Relaxed surfaces of MgAlPd2 (Fm-3m)

Miller indices refer to the conventional cell with roughly a = 6.2 Å. A slab's termination, or an adsorbate's site, needn't be the most stable one. Unless it was free, the lattice is the bulk crystal's, which may come from another functional.

A (110) slab (7 Al, 7 Mg and 14 Pd atoms), relaxed in r2SCAN:
28
Lattice="4.3766 0 0 0 6.1894 0 0 0 27.4498" pbc="T T F"
Mg 0 0 6.956
Al 0 3.095 7.221
Pd 2.188 1.624 7.305
Pd 2.188 4.565 7.305
Al 2.188 0 9.302
Pd 0 1.518 9.357
Mg 2.188 3.095 9.421
Pd 0 4.672 9.357
Mg 0 0 11.546
Pd 2.188 1.533 11.533
Al 0 3.095 11.539
Pd 2.188 4.657 11.533
Al 2.188 0 13.725
Pd 0 1.546 13.725
Mg 2.188 3.095 13.725
Pd 0 4.643 13.725
Mg 0 0 15.904
Pd 2.188 1.533 15.916
Al 0 3.095 15.911
Pd 2.188 4.657 15.916
Mg 2.188 3.095 18.029
Al 2.188 0 18.148
Pd 0 1.518 18.093
Pd 0 4.672 18.093
Pd 2.188 1.624 20.145
Pd 2.188 4.565 20.145
Al 0 3.095 20.229
Mg 0 0 20.493

A (331) slab (16 Al, 16 Mg and 32 Pd atoms), relaxed in r2SCAN:
64
Lattice="4.3766 0 0 0 19.0771 0 0 0 25.6796" pbc="T T F"
Mg 0 0.018 7.256
Pd 0 7.924 7.765
Pd 2.188 17.518 7.772
Al 2.188 6.577 8.007
Al 0 16.079 7.962
Mg 2.188 3.478 8.293
Pd 0 5.096 8.369
Mg 0 13.023 8.351
Pd 2.188 14.659 8.353
Pd 0 2.037 9.027
Pd 2.188 11.517 9.04
Al 0 10.033 9.231
Al 2.188 0.551 9.278
Pd 2.188 8.623 9.606
Pd 0 18.102 9.732
Mg 0 7.053 10.102
Mg 2.188 16.564 10.126
Pd 2.188 5.496 10.397
Pd 0 15.034 10.39
Al 2.188 13.522 10.63
Al 0 4.042 10.68
Pd 2.188 2.566 11.035
Pd 0 12.043 11.016
Mg 2.188 10.541 11.436
Mg 0 1.04 11.452
Pd 0 9.069 11.797
Pd 2.188 18.615 11.785
Al 2.188 7.534 12.107
Al 0 17.041 12.165
Pd 0 6.032 12.526
Pd 2.188 15.501 12.523
Mg 0 14.023 12.819
Mg 2.188 4.552 12.86
Pd 0 3.074 13.156
Pd 2.188 12.544 13.153
Al 2.188 1.534 13.514
Al 0 11.041 13.572
Pd 2.188 9.506 13.883
Pd 0 19.037 13.894
Mg 0 8.034 14.244
Mg 2.188 17.535 14.227
Pd 0 16.009 14.644
Pd 2.188 6.532 14.664
Al 0 5.053 15.05
Al 2.188 14.533 14.999
Pd 2.188 3.541 15.289
Pd 0 13.079 15.282
Mg 0 2.011 15.553
Mg 2.188 11.522 15.578
Pd 2.188 0.473 15.948
Pd 0 9.952 16.073
Al 2.188 8.542 16.449
Al 0 18.025 16.402
Pd 0 7.058 16.639
Pd 2.188 16.538 16.653
Pd 0 3.916 17.326
Mg 2.188 5.552 17.328
Pd 2.188 13.479 17.311
Mg 0 15.097 17.387
Al 2.188 2.496 17.717
Al 0 11.998 17.672
Pd 0 1.057 17.908
Pd 2.188 10.651 17.915
Mg 2.188 18.557 18.424

A (111) slab (4 Al, 4 Mg and 8 Pd atoms), relaxed in r2SCAN with the first 6 atoms held:
16
Lattice="4.3766 0 0 -2.1883 3.7902 0 0 0 27.7205" pbc="T T F"
Al 2.188 1.263 11.627
Pd 0 0 12.52
Mg 0 2.527 13.414
Pd 2.188 1.263 14.307
Al 0 0 15.2
Pd 0 2.527 16.094
Pd 0 0 7.407
Al 0 2.527 8.056
Pd 2.188 1.263 8.879
Mg 0 0 9.89
Pd 0 2.527 10.749
Mg 2.188 1.263 16.945
Pd 0 0 17.863
Al 0 2.527 18.811
Pd 2.188 1.263 19.524
Mg 0 0 20.558

A (221) slab (10 Al, 10 Mg and 20 Pd atoms), relaxed in r2SCAN:
40
Lattice="4.3766 0 0 0 13.1298 0 0 0 24.6357" pbc="T T F"
Pd 2.188 4.289 7.469
Mg 2.188 9.543 7.694
Al 0 2.976 7.841
Pd 2.188 1.542 8.356
Pd 0 8.002 8.365
Mg 0 13.061 8.412
Al 2.188 6.549 8.68
Pd 0 5.18 9.225
Pd 2.188 11.72 9.273
Al 0 10.253 9.638
Mg 2.188 3.66 9.879
Pd 2.188 8.782 10.246
Pd 0 2.134 10.33
Al 2.188 0.72 10.777
Mg 0 7.317 10.824
Pd 2.188 5.883 11.297
Pd 0 12.43 11.254
Al 0 4.354 11.788
Mg 2.188 10.969 11.763
Pd 0 9.542 12.249
Pd 2.188 2.859 12.387
Al 2.188 8.046 12.848
Mg 0 1.432 12.872
Pd 0 6.517 13.338
Pd 2.188 13.1 13.382
Mg 2.188 5.084 13.811
Al 0 11.68 13.859
Pd 2.188 10.266 14.305
Pd 0 3.618 14.389
Mg 0 8.741 14.756
Al 2.188 2.148 14.997
Pd 0 0.68 15.362
Pd 2.188 7.22 15.411
Al 0 5.852 15.956
Mg 2.188 12.469 16.223
Pd 2.188 4.398 16.271
Pd 0 10.858 16.28
Al 2.188 9.424 16.794
Mg 0 2.857 16.941
Pd 0 8.111 17.167
